Relaxed structures: AlVO4

One point defect at a time was put into AlVO4: O vacancy (next to 1 Al and 1 V); V vacancy; Al-on-V antisite. The perfect cell has 24 atoms. Its lattice was held, and the atoms relaxed.

AlVO4 (Pnc2), relaxed in HSE06:
{"group": "Pnc2", "cell": {"a": 4.649, "b": 4.334, "c": 5.448}, "sites": [["Al", "2a", 0, 0, 0.0126], ["O", "4c", 0.1804, 0.222, 0.2816], ["O", "4c", 0.3322, 0.7386, 0.5419], ["V", "2b", 0.5, 0, 0.3586]]}

AlVO4 (Pnc2), relaxed in PBEsol:
{"group": "Pnc2", "cell": {"a": 4.674, "b": 4.34, "c": 5.442}, "sites": [["Al", "2a", 0, 0, 0.0127], ["O", "4c", 0.1779, 0.2233, 0.2819], ["O", "4c", 0.3329, 0.7364, 0.5434], ["V", "2b", 0.5, 0, 0.3549]]}

AlVO4 (Pnc2), relaxed in r2SCAN:
{"group": "Pnc2", "cell": {"a": 4.67, "b": 4.342, "c": 5.448}, "sites": [["Al", "2a", 0, 0, 0.5128], ["O", "4c", 0.1781, 0.7237, 0.2817], ["O", "4c", 0.3315, 0.2368, 0.5428], ["V", "2b", 0.5, 0, 0.8564]]}

A neutral O vacancy (next to 1 Al and 1 V) in AlVO4 (Pnc2), 24-atom cell, spin-polarized, relaxed in HSE06:
23
Lattice="-4.6487 4.3343 0 4.6487 4.3343 0 0 -4.3343 -5.4483" pbc="T T T"
Al -4.573 -0.01 -5.414
O 1.539 -1.029 -5.276
Al -0.032 -0.06 -5.342
O 3.22 0.974 -5.188
O -1.518 1.057 -5.203
O -3.083 -0.956 -5.113
O -0.819 -0.994 -3.876
O 0.819 0.917 -3.888
O -3.827 1.031 -3.881
V 2.44 0.109 -3.782
O -0.859 3.303 -3.838
V -2.373 -0.014 -3.482
Al 4.484 2.059 -2.679
Al -0.012 2.129 -2.635
O -1.564 1.135 -2.494
O 1.503 3.232 -2.474
O 3.018 1.153 -2.411
O 0.857 5.672 -1.257
O 0.839 1.173 -1.208
O 3.849 3.141 -1.203
O -0.873 3.181 -1.199
V 2.368 2.121 -0.808
V -2.301 2.159 -0.741

A neutral O vacancy (next to 1 Al and 1 V) in AlVO4 (Pnc2), 24-atom cell, spin-polarized, relaxed in PBEsol:
23
Lattice="-4.6736 4.34 0 4.6736 4.34 0 0 -4.34 -5.4425" pbc="T T T"
Al 0.075 4.303 -5.393
Al -0.036 -0.051 -5.317
O -3.072 -0.997 -5.172
O 1.554 -1.019 -5.206
O -1.543 1.029 -5.165
O 3.207 1.004 -5.186
O 0.828 0.942 -3.867
O -3.873 1.018 -3.888
O -0.816 3.327 -3.881
O -0.79 -0.994 -3.848
V 2.439 0.102 -3.806
V -2.365 0.014 -3.506
Al 4.509 2.056 -2.672
Al -0.008 2.162 -2.629
O -1.619 1.236 -2.468
O 1.535 3.219 -2.469
O 3.026 1.101 -2.416
O 0.813 1.172 -1.191
O 3.878 3.144 -1.196
O -0.853 3.184 -1.192
O 0.851 5.647 -1.235
V -2.302 2.141 -0.777
V 2.355 2.124 -0.832

A neutral O vacancy (next to 1 Al and 1 V) in AlVO4 (Pnc2), 24-atom cell, spin-polarized, relaxed in r2SCAN:
23
Lattice="-4.6695 4.3423 0 4.6695 4.3423 0 0 -4.3423 -5.4478" pbc="T T T"
Al -4.596 -0.021 -5.403
O 1.544 -1.028 -5.252
Al -0.035 -0.059 -5.331
O -3.086 -0.977 -5.155
O -1.529 1.042 -5.184
O 3.214 0.982 -5.195
O -0.793 -0.996 -3.863
O 0.825 0.938 -3.881
O -3.865 1.032 -3.89
O -0.834 3.32 -3.865
V 2.44 0.1 -3.781
V -2.376 0.002 -3.494
Al 4.508 2.064 -2.678
Al -0.012 2.152 -2.628
O -1.595 1.199 -2.477
O 1.517 3.224 -2.475
O 3.038 1.136 -2.409
O 0.824 1.169 -1.202
O 3.877 3.149 -1.199
O -0.859 3.189 -1.194
O 0.85 5.655 -1.248
V -2.308 2.145 -0.76
V 2.367 2.125 -0.818

A neutral V vacancy in AlVO4 (Pnc2), 24-atom cell, spin-polarized, relaxed in HSE06:
23
Lattice="-4.6487 4.3343 0 4.6487 4.3343 0 0 -4.3343 -5.4483" pbc="T T T"
O -3.09 -1.106 -5.305
Al -0.034 0.052 -5.328
O -1.558 1.106 -5.305
Al 0.034 4.283 -5.328
O 1.556 -0.995 -5.243
O 3.092 0.995 -5.243
O -0.695 -1.051 -3.94
O 0.784 0.947 -3.888
O -3.954 1.051 -3.94
O -0.784 3.388 -3.888
V 2.324 0 -3.534
Al 0 2.167 -2.678
Al 0 6.501 -2.645
O 3.022 1.164 -2.522
O -3.022 3.171 -2.522
O -1.558 1.198 -2.401
O 1.558 3.137 -2.401
O 3.939 3.085 -1.19
O 0.71 5.584 -1.19
O 0.755 1.126 -1.145
O -0.755 3.208 -1.145
V 2.198 2.094 -0.79
V -2.198 2.24 -0.79

A neutral V vacancy in AlVO4 (Pnc2), 24-atom cell, spin-polarized, relaxed in PBEsol:
23
Lattice="-4.6736 4.34 0 4.6736 4.34 0 0 -4.34 -5.4425" pbc="T T T"
Al -0.043 0.043 -5.358
Al 0.043 4.297 -5.358
O -3.146 -1.136 -5.332
O -1.528 1.136 -5.332
O 1.569 -0.984 -5.168
O 3.105 0.984 -5.168
O -0.631 -1.064 -3.935
O 0.763 0.934 -3.872
O -4.043 1.064 -3.935
O -0.763 3.406 -3.872
V 2.337 0 -3.53
Al 0 2.17 -2.636
Al 0 6.51 -2.579
O 3.046 1.186 -2.507
O -3.046 3.154 -2.507
O -1.579 1.224 -2.413
O 1.579 3.116 -2.413
O 3.887 3.203 -1.222
O 0.786 5.477 -1.222
O 0.776 1.15 -1.144
O -0.776 3.19 -1.144
V -2.229 2.158 -0.819
V 2.229 2.182 -0.819

A neutral V vacancy in AlVO4 (Pnc2), 24-atom cell, spin-polarized, relaxed in r2SCAN:
23
Lattice="-4.6695 4.3423 0 4.6695 4.3423 0 0 -4.3423 -5.4478" pbc="T T T"
O -3.117 -1.107 -5.303
Al -0.04 0.045 -5.324
O -1.552 1.107 -5.303
Al 0.04 4.297 -5.324
O 1.559 -0.99 -5.233
O 3.111 0.99 -5.233
O -0.691 -1.062 -3.939
O 0.779 0.952 -3.885
O -3.978 1.062 -3.939
O -0.779 3.39 -3.885
V 2.335 0 -3.541
Al 0 2.171 -2.672
Al 0 6.513 -2.637
O 3.04 1.176 -2.515
O -3.04 3.166 -2.515
O -1.563 1.195 -2.407
O 1.563 3.148 -2.407
O 0.754 1.128 -1.15
O 3.943 3.121 -1.196
O -0.754 3.214 -1.15
O 0.727 5.564 -1.196
V 2.212 2.109 -0.801
V -2.212 2.234 -0.801

A neutral Al-on-V antisite in AlVO4 (Pnc2), 24-atom cell, spin-polarized, relaxed in HSE06:
24
Lattice="-4.6487 4.3343 0 4.6487 4.3343 0 0 -4.3343 -5.4483" pbc="T T T"
O -3.038 -1.068 -5.229
O 1.549 -1.015 -5.191
O 3.099 1.015 -5.191
O -1.611 1.068 -5.229
O -0.707 -0.918 -3.88
O -3.942 0.918 -3.88
O 0.729 0.901 -3.905
O -0.729 3.434 -3.905
Al -2.324 0 -3.54
V 2.324 0 -3.513
Al 0 2.167 -2.609
Al 0 6.501 -2.558
O 3.094 1.113 -2.531
O -1.566 1.237 -2.452
O 1.566 3.097 -2.452
O -3.094 3.221 -2.531
O 0.811 1.168 -1.154
O 3.825 3.141 -1.204
O -0.811 3.166 -1.154
O 0.823 5.527 -1.204
V -2.243 2.105 -0.83
V 2.243 2.229 -0.83
Al -0.032 4.403 -0.005
Al 0.032 8.6 -0.005

A neutral Al-on-V antisite in AlVO4 (Pnc2), 24-atom cell, spin-polarized, relaxed in PBEsol:
24
Lattice="-4.6736 4.34 0 4.6736 4.34 0 0 -4.34 -5.4425" pbc="T T T"
Al -0.031 0.022 -5.381
Al 0.031 4.318 -5.381
O -3.073 -1.052 -5.222
O 1.563 -1.007 -5.184
O 3.11 1.007 -5.184
O -1.6 1.052 -5.222
O -0.745 -0.942 -3.882
O -3.928 0.942 -3.882
O 0.785 0.96 -3.9
O -0.785 3.38 -3.9
Al -2.337 0 -3.596
V 2.337 0 -3.516
Al 0 6.51 -2.662
Al 0 2.17 -2.612
O 3.109 1.129 -2.503
O -3.109 3.211 -2.503
O -1.568 1.21 -2.442
O 1.568 3.13 -2.442
O 0.811 1.175 -1.158
O 3.869 3.146 -1.198
O -0.811 3.165 -1.158
O 0.805 5.534 -1.198
V -2.277 2.12 -0.835
V 2.277 2.22 -0.835

A neutral Al-on-V antisite in AlVO4 (Pnc2), 24-atom cell, spin-polarized, relaxed in r2SCAN:
24
Lattice="-4.6695 4.3423 0 4.6695 4.3423 0 0 -4.3423 -5.4478" pbc="T T T"
Al -0.04 0.047 -5.431
Al 0.04 4.295 -5.431
O -3.059 -1.061 -5.218
O 1.554 -1.006 -5.185
O 3.116 1.006 -5.185
O -1.611 1.061 -5.218
O -0.72 -0.924 -3.879
O -3.95 0.924 -3.879
O 0.736 0.932 -3.902
O -0.736 3.41 -3.902
Al -2.335 0 -3.581
V 2.335 0 -3.518
Al 0 2.171 -2.591
Al 0 6.513 -2.6
O 3.113 1.122 -2.523
O -1.574 1.23 -2.457
O 1.574 3.112 -2.457
O -3.113 3.22 -2.523
O 0.811 1.171 -1.157
O -0.811 3.171 -1.157
O 3.857 3.151 -1.199
O 0.813 5.533 -1.199
V -2.272 2.101 -0.839
V 2.272 2.242 -0.839
